Relaxed structures from a DFT study of Ta at the Σ5 (310)[001] symmetric tilt grain boundary in fcc Cu

They can include metastable forms and reference structures, such as a clean host or a free molecule. Learned potentials proposed many of the starting structures, and made any amorphous part.

A periodic cell (Cu159Ta), relaxed in r2SCAN with the first 24 atoms held:
160
Lattice="7.1513 5.6536 0 -7.1513 5.6536 0 0 0 23.2678" pbc="T T T"
Cu 0.894 0.896 0
Cu -4.469 4.713 0
Cu -0.894 4.713 0
Cu 2.682 4.714 0
Cu -2.682 6.549 0
Cu 0.894 6.549 0
Cu 4.47 6.549 0
Cu -0.894 10.367 0
Cu -2.681 3.13 1.147
Cu 0.894 3.131 1.147
Cu -2.682 8.784 1.147
Cu 0.894 8.784 1.147
Cu -0.894 1.404 1.563
Cu -4.469 7.059 1.563
Cu -0.894 7.058 1.563
Cu 2.682 7.058 1.563
Cu -0.894 1.404 21.704
Cu -4.469 7.059 21.704
Cu -0.894 7.058 21.704
Cu 2.682 7.058 21.704
Cu -2.681 3.13 22.12
Cu 0.894 3.131 22.12
Cu -2.682 8.784 22.12
Cu 0.894 8.784 22.12
Cu -6.257 5.357 2.095
Cu -2.681 5.358 2.098
Cu 0.894 5.357 2.096
Cu 4.469 5.357 2.096
Cu -4.468 3.697 2.702
Cu -0.893 3.697 2.702
Cu 2.68 3.696 2.704
Cu -0.891 9.35 2.702
Cu 0.895 1.956 3.288
Cu -2.682 7.61 3.29
Cu 0.894 7.609 3.288
Cu 4.47 7.609 3.287
Cu -4.467 5.933 3.826
Cu -0.895 5.933 3.825
Cu 2.681 5.934 3.824
Cu 6.26 5.934 3.823
Cu -2.681 4.241 4.387
Cu 0.892 4.244 4.386
Cu 4.47 4.241 4.375
Cu 0.898 9.897 4.386
Cu -0.894 2.544 4.966
Cu 2.682 2.542 4.969
Cu -0.891 8.197 4.967
Cu 2.685 8.198 4.966
Cu 0.897 0.843 5.533
Cu -2.679 6.495 5.535
Cu 0.894 6.497 5.531
Cu 4.471 6.497 5.531
Cu -4.462 4.81 6.091
Cu -0.896 4.81 6.092
Cu 2.691 4.807 6.077
Cu -0.898 10.461 6.077
Cu 0.893 3.112 6.649
Cu -2.679 8.759 6.647
Cu 0.898 8.764 6.647
Cu -2.679 3.109 6.658
Cu -0.895 1.406 7.227
Cu -4.46 7.066 7.236
Cu -0.896 7.065 7.236
Cu 2.691 7.061 7.227
Cu -6.253 5.373 7.78
Cu -2.679 5.376 7.807
Cu 0.897 5.374 7.78
Cu 4.472 5.362 7.795
Cu -4.458 3.692 8.338
Cu -0.898 3.693 8.339
Cu 2.688 3.701 8.324
Cu -0.891 9.353 8.322
Cu 0.893 1.954 8.895
Cu -2.676 7.627 8.945
Cu 0.904 7.609 8.896
Cu 4.474 7.602 8.921
Cu 2.691 5.941 9.514
Cu 6.256 5.937 9.511
Cu -4.459 5.961 9.54
Cu -0.894 5.963 9.539
Cu 0.888 4.264 10.019
Cu 0.91 9.919 10.021
Cu -2.676 4.239 10.086
Cu 4.473 4.248 10.104
Cu -0.871 2.493 10.479
Cu 2.638 2.562 10.477
Cu -0.841 8.22 10.476
Cu 2.669 8.151 10.481
Cu 0.941 0.949 11.637
Cu -4.507 4.699 11.632
Cu -0.843 4.691 11.63
Cu 2.64 4.785 11.632
Ta -2.674 6.623 11.635
Cu 0.853 6.602 11.625
Cu 4.473 6.587 11.626
Cu -0.843 10.441 11.633
Cu -0.871 2.492 12.785
Cu 2.64 2.568 12.792
Cu 2.668 8.147 12.786
Cu -0.838 8.22 12.791
Cu -2.677 4.237 13.174
Cu 4.476 4.25 13.161
Cu 0.889 4.266 13.245
Cu 0.912 9.919 13.242
Cu -4.457 5.962 13.726
Cu -0.899 5.961 13.721
Cu 2.692 5.936 13.754
Cu 6.26 5.937 13.755
Cu -2.676 7.631 14.322
Cu 4.475 7.601 14.342
Cu 0.895 1.955 14.369
Cu 0.904 7.608 14.37
Cu -4.456 3.691 14.925
Cu -0.899 3.694 14.925
Cu 2.688 3.701 14.946
Cu -0.89 9.355 14.944
Cu -6.25 5.374 15.484
Cu -2.677 5.376 15.457
Cu 0.896 5.373 15.484
Cu 4.475 5.363 15.47
Cu -0.894 1.408 16.038
Cu -4.46 7.066 16.03
Cu -0.896 7.063 16.029
Cu 2.692 7.061 16.037
Cu -2.678 3.11 16.608
Cu 0.895 3.112 16.618
Cu -2.678 8.759 16.619
Cu 0.9 8.765 16.617
Cu -4.462 4.81 17.174
Cu -0.896 4.809 17.175
Cu 2.691 4.808 17.19
Cu -0.897 10.463 17.189
Cu 0.898 0.843 17.734
Cu -2.679 6.495 17.729
Cu 0.896 6.497 17.733
Cu 4.473 6.497 17.735
Cu -0.893 2.545 18.301
Cu 2.683 2.542 18.297
Cu -0.891 8.196 18.297
Cu 2.685 8.198 18.3
Cu -2.681 4.241 18.88
Cu 0.893 4.244 18.881
Cu 4.472 4.242 18.891
Cu 0.899 9.897 18.879
Cu -4.467 5.932 19.441
Cu -0.894 5.933 19.441
Cu 2.683 5.935 19.443
Cu 6.259 5.934 19.444
Cu 0.895 1.956 19.979
Cu -2.68 7.611 19.975
Cu 0.895 7.61 19.977
Cu 4.471 7.61 19.98
Cu -4.469 3.696 20.566
Cu -0.895 3.697 20.566
Cu 2.68 3.696 20.563
Cu -0.891 9.349 20.564
Cu -6.256 5.358 21.17
Cu -2.681 5.358 21.169
Cu 0.895 5.357 21.171
Cu 4.472 5.358 21.171

A periodic cell (Cu159Ta), relaxed in r2SCAN with the first 24 atoms held:
160
Lattice="7.1513 5.6536 0 -7.1513 5.6536 0 0 0 23.2678" pbc="T T T"
Cu 0.894 0.896 0
Cu -4.469 4.713 0
Cu -0.894 4.713 0
Cu 2.682 4.714 0
Cu -2.682 6.549 0
Cu 0.894 6.549 0
Cu 4.47 6.549 0
Cu -0.894 10.367 0
Cu -2.681 3.13 1.147
Cu 0.894 3.131 1.147
Cu -2.682 8.784 1.147
Cu 0.894 8.784 1.147
Cu -0.894 1.404 1.563
Cu -4.469 7.059 1.563
Cu -0.894 7.058 1.563
Cu 2.682 7.058 1.563
Cu -0.894 1.404 21.704
Cu -4.469 7.059 21.704
Cu -0.894 7.058 21.704
Cu 2.682 7.058 21.704
Cu -2.681 3.13 22.12
Cu 0.894 3.131 22.12
Cu -2.682 8.784 22.12
Cu 0.894 8.784 22.12
Cu -2.681 5.35 2.092
Cu -6.258 5.35 2.093
Cu 0.896 5.351 2.093
Cu 4.469 5.35 2.097
Cu -4.469 3.685 2.7
Cu -0.892 3.686 2.7
Cu 2.683 3.685 2.7
Cu -0.893 9.338 2.7
Cu 0.894 1.94 3.281
Cu -2.681 7.59 3.282
Cu 0.894 7.594 3.282
Cu 4.47 7.591 3.273
Cu -4.469 5.914 3.817
Cu -0.891 5.913 3.819
Cu 2.682 5.911 3.822
Cu 6.259 5.912 3.819
Cu -2.68 4.217 4.378
Cu 0.897 4.216 4.379
Cu 4.471 4.21 4.38
Cu 0.894 9.872 4.376
Cu 2.693 8.166 4.95
Cu -0.901 2.511 4.951
Cu 2.685 2.513 4.959
Cu -0.894 8.167 4.959
Cu 0.892 0.81 5.52
Cu -2.68 6.46 5.523
Cu 0.897 6.464 5.522
Cu 4.471 6.451 5.513
Cu -4.463 4.771 6.074
Cu -0.892 4.768 6.074
Cu 2.692 4.765 6.081
Cu -0.899 10.419 6.078
Cu -2.68 3.056 6.638
Cu 0.887 3.067 6.622
Cu 0.908 8.723 6.618
Cu -2.68 8.713 6.654
Cu -0.912 1.362 7.208
Cu -4.461 7.016 7.214
Cu -0.896 7.016 7.213
Cu 2.708 7.016 7.208
Cu -6.26 5.318 7.762
Cu -2.677 5.305 7.776
Cu 0.903 5.316 7.764
Cu 4.472 5.31 7.824
Cu -4.452 3.641 8.326
Cu -0.905 3.636 8.325
Cu 2.692 3.633 8.331
Cu -0.893 9.287 8.324
Cu 0.875 1.909 8.839
Cu 0.923 7.563 8.834
Cu -2.675 7.529 8.945
Cu 4.471 7.561 8.946
Cu -4.474 5.883 9.473
Cu -0.879 5.879 9.473
Cu 2.674 5.908 9.506
Cu 6.271 5.909 9.5
Cu 0.888 4.201 10.018
Cu 0.904 9.863 10.019
Cu -2.678 4.195 10.089
Ta 4.479 4.109 10.312
Cu 2.543 2.407 10.475
Cu -0.846 2.47 10.494
Cu -0.74 8.057 10.47
Cu 2.636 8.131 10.492
Cu -4.492 4.783 11.614
Cu -0.861 4.775 11.614
Cu 4.463 6.604 11.613
Cu -2.675 6.653 11.569
Cu 2.515 4.878 11.687
Cu -0.722 10.552 11.689
Cu 0.951 1.025 11.837
Cu 0.852 6.673 11.832
Cu -0.965 8.312 12.748
Cu -0.913 2.566 12.795
Cu 2.764 2.652 12.755
Cu 2.712 8.225 12.793
Cu -2.676 4.301 13.173
Cu 4.474 4.414 13.158
Cu 0.847 4.282 13.278
Cu 0.949 9.942 13.275
Cu -4.433 6.025 13.711
Cu -0.92 6.028 13.706
Cu 2.654 6.012 13.792
Cu 6.293 6.012 13.799
Cu 0.931 2.011 14.334
Cu 0.867 7.667 14.329
Cu -2.674 7.694 14.361
Cu 4.475 7.653 14.367
Cu -4.441 3.737 14.945
Cu -0.916 3.738 14.947
Cu 2.695 3.753 14.937
Cu -0.899 9.406 14.936
Cu -6.231 5.421 15.486
Cu -2.677 5.426 15.451
Cu 0.876 5.422 15.484
Cu 4.472 5.421 15.488
Cu -0.881 1.456 16.047
Cu -4.456 7.112 16.031
Cu -0.897 7.11 16.031
Cu 2.676 7.108 16.046
Cu -2.679 3.149 16.631
Cu 0.898 3.148 16.609
Cu -2.678 8.811 16.623
Cu 0.897 8.802 16.609
Cu -4.458 4.847 17.183
Cu -0.9 4.847 17.184
Cu 2.677 4.847 17.186
Cu -0.886 10.501 17.185
Cu 0.906 0.878 17.735
Cu -2.678 6.53 17.732
Cu 0.889 6.53 17.736
Cu 4.472 6.531 17.742
Cu -0.889 2.572 18.307
Cu 2.684 2.574 18.302
Cu -0.892 8.227 18.302
Cu 2.68 8.226 18.306
Cu -2.68 4.267 18.89
Cu 0.891 4.265 18.881
Cu 4.471 4.269 18.882
Cu 0.899 9.92 18.88
Cu -4.466 5.953 19.446
Cu -0.895 5.953 19.445
Cu 2.679 5.953 19.442
Cu 6.262 5.953 19.441
Cu 0.898 1.972 19.98
Cu -2.68 7.626 19.979
Cu 0.893 7.625 19.981
Cu 4.472 7.626 19.983
Cu -4.47 3.71 20.573
Cu -0.893 3.709 20.571
Cu 2.682 3.71 20.568
Cu -0.893 9.364 20.569
Cu -6.256 5.365 21.171
Cu -2.679 5.365 21.173
Cu 0.896 5.364 21.17
Cu 4.471 5.365 21.167

A periodic cell (Cu159Ta), relaxed in r2SCAN with the first 24 atoms held:
160
Lattice="7.1513 5.6536 0 -7.1513 5.6536 0 0 0 23.2678" pbc="T T T"
Cu 0.894 0.896 0
Cu -4.469 4.713 0
Cu -0.894 4.713 0
Cu 2.682 4.714 0
Cu -2.682 6.549 0
Cu 0.894 6.549 0
Cu 4.47 6.549 0
Cu -0.894 10.367 0
Cu -2.681 3.13 1.147
Cu 0.894 3.131 1.147
Cu -2.682 8.784 1.147
Cu 0.894 8.784 1.147
Cu -0.894 1.404 1.563
Cu -4.469 7.059 1.563
Cu -0.894 7.058 1.563
Cu 2.682 7.058 1.563
Cu -0.894 1.404 21.704
Cu -4.469 7.059 21.704
Cu -0.894 7.058 21.704
Cu 2.682 7.058 21.704
Cu -2.681 3.13 22.12
Cu 0.894 3.131 22.12
Cu -2.682 8.784 22.12
Cu 0.894 8.784 22.12
Cu -6.251 5.359 2.093
Cu -2.678 5.356 2.097
Cu 0.89 5.357 2.096
Cu 4.465 5.359 2.093
Cu -4.464 3.696 2.7
Cu -0.894 3.69 2.707
Cu 2.677 3.698 2.699
Cu -0.893 9.36 2.676
Cu 0.892 1.954 3.285
Cu -2.683 7.611 3.283
Cu 0.895 7.612 3.283
Cu 4.472 7.607 3.286
Cu -4.464 5.931 3.822
Cu -0.892 5.93 3.823
Cu 2.679 5.932 3.819
Cu 6.26 5.936 3.82
Cu -2.675 4.237 4.39
Cu 0.89 4.237 4.389
Cu 4.474 4.244 4.365
Cu 0.893 9.897 4.366
Cu -0.892 8.208 4.936
Cu -0.892 2.532 4.976
Cu 2.678 2.542 4.958
Cu 2.687 8.195 4.959
Cu 0.903 0.836 5.531
Cu -2.679 6.498 5.52
Cu 0.895 6.499 5.518
Cu 4.465 6.492 5.531
Cu -4.466 4.801 6.07
Cu -0.892 4.797 6.093
Cu 2.684 4.803 6.067
Cu -0.891 10.463 6.07
Cu -2.69 8.784 6.625
Cu 0.906 8.783 6.626
Cu -2.683 3.089 6.66
Cu 0.9 3.088 6.661
Cu -0.89 1.38 7.236
Cu -4.455 7.064 7.225
Cu -0.89 7.092 7.185
Cu 2.673 7.066 7.227
Cu -6.228 5.374 7.794
Cu -2.675 5.366 7.776
Cu 0.894 5.368 7.773
Cu 4.447 5.378 7.793
Cu -0.887 3.635 8.336
Cu -4.445 3.709 8.341
Cu 2.666 3.712 8.34
Cu -0.892 9.383 8.312
Cu 0.936 1.923 8.948
Cu 4.436 7.58 8.948
Cu -2.681 7.688 8.874
Cu 0.896 7.691 8.88
Cu 6.262 5.95 9.502
Cu -4.383 5.953 9.541
Cu 2.6 5.956 9.538
Ta -0.891 5.964 9.6
Cu -2.698 4.164 10.112
Cu 0.921 4.164 10.108
Cu 4.454 4.328 10.073
Cu 0.912 9.974 10.075
Cu -0.889 2.482 10.498
Cu 2.772 2.517 10.504
Cu 2.604 8.171 10.505
Cu -0.901 8.325 10.504
Cu 0.958 0.967 11.598
Cu 4.416 6.625 11.612
Cu -0.887 4.653 11.736
Cu -4.449 4.767 11.656
Cu 2.666 4.775 11.657
Cu -2.619 6.573 11.692
Cu 0.837 6.585 11.68
Cu -0.891 10.536 11.659
Cu -0.886 2.441 12.806
Cu 2.69 2.523 12.799
Cu -0.89 8.206 12.791
Cu 2.68 8.172 12.8
Cu -2.691 4.225 13.239
Cu 0.912 4.228 13.244
Cu 4.47 4.263 13.203
Cu 0.901 9.914 13.204
Cu 6.262 5.922 13.811
Cu -4.461 5.952 13.76
Cu -0.891 5.961 13.752
Cu 2.681 5.951 13.764
Cu 0.906 1.945 14.366
Cu -2.677 7.618 14.36
Cu 0.896 7.616 14.36
Cu 4.469 7.599 14.362
Cu -4.471 3.694 14.944
Cu -0.891 3.69 14.925
Cu 2.691 3.694 14.946
Cu -0.891 9.339 14.943
Cu -6.248 5.368 15.488
Cu -2.677 5.374 15.477
Cu 0.894 5.375 15.479
Cu 4.468 5.369 15.489
Cu -4.464 7.064 16.049
Cu -0.892 7.061 16.041
Cu 2.682 7.065 16.05
Cu -0.891 1.412 16.054
Cu -2.678 3.108 16.619
Cu 0.895 3.109 16.621
Cu -2.678 8.762 16.625
Cu 0.896 8.763 16.624
Cu -4.464 4.808 17.189
Cu -0.894 4.804 17.183
Cu 2.68 4.808 17.19
Cu -0.891 10.46 17.189
Cu 0.899 0.842 17.744
Cu -2.678 6.494 17.739
Cu 0.893 6.495 17.74
Cu 4.47 6.496 17.744
Cu -0.893 2.543 18.308
Cu 2.684 2.543 18.308
Cu -0.891 8.194 18.303
Cu 2.683 8.197 18.308
Cu -2.681 4.24 18.886
Cu 0.893 4.24 18.885
Cu 4.471 4.242 18.886
Cu 0.897 9.896 18.886
Cu -4.467 5.933 19.448
Cu -0.893 5.931 19.447
Cu 2.681 5.933 19.448
Cu 6.258 5.933 19.445
Cu 0.894 1.956 19.983
Cu -2.68 7.61 19.982
Cu 0.895 7.61 19.982
Cu 4.47 7.61 19.983
Cu -4.469 3.698 20.57
Cu -0.894 3.697 20.569
Cu 2.682 3.698 20.568
Cu -0.893 9.35 20.564
Cu -6.257 5.358 21.172
Cu -2.68 5.357 21.172
Cu 0.895 5.357 21.172
Cu 4.471 5.358 21.171

A periodic cell (Cu159Ta), relaxed in r2SCAN with the first 24 atoms held:
160
Lattice="7.1513 5.6536 0 -7.1513 5.6536 0 0 0 23.2678" pbc="T T T"
Cu 0.894 0.896 0
Cu -4.469 4.713 0
Cu -0.894 4.713 0
Cu 2.682 4.714 0
Cu -2.682 6.549 0
Cu 0.894 6.549 0
Cu 4.47 6.549 0
Cu -0.894 10.367 0
Cu -2.681 3.13 1.147
Cu 0.894 3.131 1.147
Cu -2.682 8.784 1.147
Cu 0.894 8.784 1.147
Cu -0.894 1.404 1.563
Cu -4.469 7.059 1.563
Cu -0.894 7.058 1.563
Cu 2.682 7.058 1.563
Cu -0.894 1.404 21.704
Cu -4.469 7.059 21.704
Cu -0.894 7.058 21.704
Cu 2.682 7.058 21.704
Cu -2.681 3.13 22.12
Cu 0.894 3.131 22.12
Cu -2.682 8.784 22.12
Cu 0.894 8.784 22.12
Cu -6.256 5.357 2.093
Cu -2.681 5.356 2.097
Cu 0.894 5.358 2.094
Cu 4.469 5.355 2.082
Cu -4.467 3.697 2.699
Cu -0.894 3.697 2.701
Cu 2.681 3.695 2.699
Cu -0.892 9.349 2.697
Cu 0.893 1.952 3.284
Cu -2.68 7.605 3.283
Cu 0.897 7.607 3.283
Cu 4.471 7.607 3.287
Cu -4.469 5.932 3.823
Cu -0.891 5.933 3.823
Cu 2.693 5.926 3.816
Cu 6.25 5.925 3.816
Cu -2.68 4.238 4.385
Cu 0.896 4.238 4.376
Cu 4.471 4.234 4.367
Cu 0.894 9.893 4.375
Cu -0.893 2.535 4.962
Cu 2.681 2.541 4.958
Cu -0.888 8.195 4.956
Cu 2.688 8.192 4.962
Cu 0.877 0.832 5.516
Cu -2.68 6.494 5.529
Cu 0.917 6.487 5.513
Cu 4.471 6.477 5.529
Cu -4.472 4.8 6.073
Cu -0.884 4.798 6.073
Cu 2.686 4.803 6.086
Cu -0.893 10.458 6.086
Cu -2.678 3.086 6.643
Cu 0.891 3.107 6.639
Cu -2.679 8.769 6.645
Cu 0.902 8.764 6.637
Cu -0.902 1.404 7.234
Cu -4.486 7.058 7.207
Cu -0.868 7.059 7.201
Cu 2.697 7.061 7.235
Cu -2.674 5.339 7.767
Cu -6.255 5.38 7.782
Cu 0.899 5.38 7.782
Cu 4.471 5.362 7.82
Cu -4.468 3.703 8.332
Cu -0.885 3.7 8.333
Cu 2.656 3.714 8.356
Cu -0.86 9.369 8.355
Cu 0.875 1.97 8.9
Cu 0.919 7.628 8.897
Cu 4.473 7.622 8.933
Ta -2.674 7.601 9.022
Cu 2.673 5.967 9.546
Cu 6.27 5.963 9.545
Cu -4.557 5.939 9.55
Cu -0.792 5.94 9.554
Cu -2.676 4.313 10.05
Cu 0.902 4.255 10.079
Cu 4.471 4.298 10.13
Cu 0.896 9.914 10.081
Cu -0.894 2.541 10.493
Cu 2.689 8.199 10.492
Cu 2.563 2.535 10.566
Cu -0.766 8.193 10.568
Cu -2.678 6.625 11.632
Cu 4.47 6.622 11.639
Cu 0.881 0.929 11.709
Cu -4.46 4.76 11.654
Cu -0.893 4.759 11.655
Cu 2.68 4.773 11.659
Cu 0.917 6.587 11.709
Cu -0.884 10.429 11.661
Cu -0.888 2.523 12.792
Cu 2.721 2.522 12.838
Cu -0.923 8.179 12.839
Cu 2.685 8.179 12.792
Cu -2.676 4.236 13.22
Cu 0.9 4.238 13.211
Cu 4.474 4.266 13.225
Cu 0.898 9.895 13.211
Cu -4.458 5.938 13.769
Cu -0.898 5.94 13.766
Cu 2.681 5.952 13.757
Cu 6.265 5.952 13.761
Cu 0.905 1.953 14.352
Cu -2.677 7.609 14.404
Cu 0.894 7.608 14.352
Cu 4.475 7.608 14.355
Cu -4.467 3.69 14.943
Cu -0.887 3.69 14.942
Cu 2.687 3.704 14.956
Cu -0.891 9.358 14.957
Cu -6.25 5.37 15.481
Cu -2.677 5.366 15.484
Cu 0.896 5.37 15.479
Cu 4.473 5.376 15.486
Cu -0.888 1.409 16.039
Cu 2.685 7.063 16.038
Cu -4.471 7.065 16.053
Cu -0.885 7.065 16.051
Cu -2.677 3.108 16.62
Cu 0.896 3.109 16.621
Cu -2.679 8.769 16.639
Cu 0.899 8.763 16.621
Cu -4.465 4.808 17.187
Cu -0.893 4.808 17.188
Cu 2.683 4.811 17.195
Cu -0.891 10.465 17.195
Cu 0.895 0.841 17.741
Cu -2.679 6.495 17.739
Cu 0.899 6.495 17.739
Cu 4.473 6.497 17.741
Cu -0.892 2.541 18.304
Cu 2.681 2.545 18.311
Cu -0.89 8.198 18.309
Cu 2.685 8.195 18.304
Cu -2.68 4.24 18.887
Cu 0.893 4.242 18.886
Cu 4.472 4.244 18.895
Cu 0.899 9.896 18.885
Cu -4.468 5.933 19.447
Cu -0.894 5.933 19.446
Cu 2.684 5.933 19.45
Cu 6.259 5.933 19.451
Cu 0.895 1.955 19.982
Cu -2.68 7.61 19.982
Cu 0.896 7.609 19.981
Cu 4.471 7.608 19.984
Cu -4.469 3.695 20.568
Cu -0.895 3.695 20.568
Cu 2.68 3.699 20.571
Cu -0.891 9.352 20.571
Cu -6.254 5.357 21.173
Cu -2.682 5.358 21.172
Cu 0.892 5.358 21.172
Cu 4.471 5.356 21.177

A periodic cell (Cu159Ta), relaxed in r2SCAN with the first 24 atoms held:
160
Lattice="7.1513 5.6536 0 -7.1513 5.6536 0 0 0 23.2678" pbc="T T T"
Cu 0.894 0.896 0
Cu -4.469 4.713 0
Cu -0.894 4.713 0
Cu 2.682 4.714 0
Cu -2.682 6.549 0
Cu 0.894 6.549 0
Cu 4.47 6.549 0
Cu -0.894 10.367 0
Cu -2.681 3.13 1.147
Cu 0.894 3.131 1.147
Cu -2.682 8.784 1.147
Cu 0.894 8.784 1.147
Cu -0.894 1.404 1.563
Cu -4.469 7.059 1.563
Cu -0.894 7.058 1.563
Cu 2.682 7.058 1.563
Cu -0.894 1.404 21.704
Cu -4.469 7.059 21.704
Cu -0.894 7.058 21.704
Cu 2.682 7.058 21.704
Cu -2.681 3.13 22.12
Cu 0.894 3.131 22.12
Cu -2.682 8.784 22.12
Cu 0.894 8.784 22.12
Cu -6.254 5.355 2.092
Cu -2.678 5.355 2.094
Cu 0.89 5.355 2.095
Cu 4.466 5.354 2.093
Cu -4.466 3.692 2.698
Cu -0.892 3.691 2.705
Cu 2.679 3.69 2.7
Cu -0.893 9.344 2.698
Cu 0.887 1.945 3.279
Cu -2.68 7.603 3.286
Cu 0.892 7.604 3.287
Cu 4.476 7.6 3.279
Cu -4.466 5.924 3.818
Cu -0.892 5.924 3.828
Cu 2.678 5.924 3.819
Cu 6.258 5.928 3.801
Cu -2.679 4.229 4.384
Cu 0.895 4.227 4.385
Cu 4.465 4.235 4.37
Cu 0.9 9.89 4.369
Cu 2.668 2.524 4.947
Cu 2.699 8.181 4.945
Cu -0.893 2.516 4.968
Cu -0.893 8.187 4.97
Cu 0.903 0.837 5.527
Cu -2.686 6.474 5.526
Cu 0.901 6.474 5.526
Cu 4.46 6.491 5.527
Cu -0.894 10.48 6.045
Cu -4.466 4.796 6.08
Cu -0.891 4.767 6.077
Cu 2.682 4.793 6.08
Cu -2.703 8.748 6.615
Cu 0.918 8.749 6.614
Cu -2.687 3.095 6.657
Cu 0.901 3.091 6.659
Cu -0.895 1.387 7.25
Cu -0.887 7.002 7.212
Cu -4.452 7.068 7.234
Cu 2.669 7.07 7.233
Cu -2.699 5.35 7.793
Cu 0.92 5.347 7.794
Cu -6.217 5.399 7.801
Cu 4.426 5.401 7.804
Cu -0.892 3.686 8.329
Cu -4.487 3.684 8.351
Cu 2.705 3.68 8.356
Ta -0.896 9.334 8.385
Cu 0.89 1.966 8.934
Cu 4.472 7.627 8.932
Cu -2.714 7.555 8.962
Cu 0.931 7.558 8.96
Cu -0.889 5.922 9.496
Cu -4.504 5.933 9.552
Cu 2.719 5.936 9.56
Cu 6.25 5.997 9.593
Cu -2.682 4.268 10.066
Cu 0.9 4.26 10.062
Cu 4.434 4.216 10.163
Cu 0.929 9.879 10.152
Cu 2.652 2.511 10.517
Cu -0.894 2.584 10.507
Cu 2.712 8.176 10.515
Cu -0.891 8.062 10.58
Cu -0.887 4.815 11.642
Cu -0.889 10.388 11.645
Cu 0.886 0.946 11.671
Cu -4.421 4.785 11.673
Cu 2.633 4.775 11.678
Cu -2.702 6.624 11.72
Cu 0.925 6.626 11.71
Cu 4.478 6.598 11.667
Cu -0.891 2.539 12.797
Cu 2.664 2.548 12.81
Cu 2.712 8.205 12.808
Cu -0.888 8.211 12.852
Cu -2.654 4.27 13.236
Cu 0.873 4.266 13.242
Cu 4.459 4.269 13.212
Cu 0.914 9.925 13.213
Cu 6.26 5.955 13.736
Cu -4.465 5.972 13.763
Cu -0.889 5.977 13.754
Cu 2.686 5.972 13.761
Cu 0.888 1.969 14.366
Cu -2.689 7.632 14.36
Cu 0.912 7.633 14.36
Cu 4.483 7.624 14.365
Cu -4.458 3.716 14.95
Cu -0.892 3.709 14.953
Cu 2.677 3.715 14.95
Cu -0.89 9.38 14.956
Cu -6.252 5.387 15.48
Cu -2.674 5.394 15.485
Cu 0.894 5.395 15.486
Cu 4.471 5.387 15.48
Cu -0.891 1.418 16.042
Cu -4.469 7.081 16.046
Cu -0.89 7.085 16.042
Cu 2.689 7.081 16.047
Cu -2.677 3.123 16.63
Cu 0.894 3.122 16.629
Cu -2.68 8.776 16.621
Cu 0.899 8.776 16.622
Cu -4.465 4.823 17.19
Cu -0.892 4.824 17.191
Cu 2.682 4.823 17.19
Cu -0.891 10.476 17.192
Cu 0.897 0.853 17.74
Cu -2.679 6.509 17.742
Cu 0.897 6.509 17.742
Cu 4.472 6.505 17.741
Cu -0.892 2.551 18.307
Cu 2.684 2.554 18.309
Cu -0.892 8.207 18.308
Cu 2.685 8.208 18.31
Cu 4.47 4.249 18.885
Cu -2.68 4.252 18.889
Cu 0.895 4.252 18.888
Cu 0.897 9.903 18.886
Cu -4.469 5.94 19.449
Cu -0.892 5.941 19.446
Cu 2.684 5.94 19.448
Cu 6.259 5.94 19.446
Cu 0.896 1.963 19.982
Cu -2.68 7.615 19.983
Cu 0.895 7.615 19.983
Cu 4.471 7.616 19.983
Cu -4.47 3.703 20.573
Cu -0.894 3.701 20.567
Cu 2.682 3.702 20.571
Cu -0.894 9.356 20.569
Cu -6.258 5.361 21.171
Cu -2.679 5.36 21.172
Cu 0.895 5.36 21.173
Cu 4.473 5.36 21.171
